Relaxed crystal structures

Sc6Ni16P7 (Fm-3m), relaxed in r2SCAN:
{"group": "Fm-3m", "cell": {"a": 11.201}, "sites": [["Sc", "24e", 0.2944, 0, 0], ["Ni", "32f", 0.1168, 0.1168, 0.1168], ["Ni", "32f", 0.3302, 0.3302, 0.3302], ["P", "4a", 0, 0, 0], ["P", "24d", 0, 0.25, 0.25]]}

Hf6Ni14Si9 (Fm-3m), relaxed in r2SCAN:
{"group": "Fm-3m", "cell": {"a": 11.394}, "sites": [["Hf", "24e", 0.2854, 0, 0], ["Ni", "32f", 0.1212, 0.1212, 0.1212], ["Si", "32f", 0.3311, 0.3311, 0.3311], ["Si", "4a", 0, 0, 0], ["Ni", "24d", 0, 0.25, 0.25]]}

Lu6Ni16Si7 (Fm-3m), relaxed in r2SCAN:
{"group": "Fm-3m", "cell": {"a": 11.535}, "sites": [["Lu", "24e", 0.2905, 0, 0], ["Ni", "32f", 0.1204, 0.1204, 0.1204], ["Ni", "32f", 0.329, 0.329, 0.329], ["Si", "4a", 0, 0, 0], ["Si", "24d", 0, 0.25, 0.25]]}

Ca6Ni16P7 (Fm-3m), relaxed in r2SCAN:
{"group": "Fm-3m", "cell": {"a": 11.515}, "sites": [["Ca", "24e", 0.2907, 0, 0], ["Ni", "32f", 0.1195, 0.1195, 0.1195], ["Ni", "32f", 0.3275, 0.3275, 0.3275], ["P", "4a", 0, 0, 0], ["P", "24d", 0, 0.25, 0.25]]}
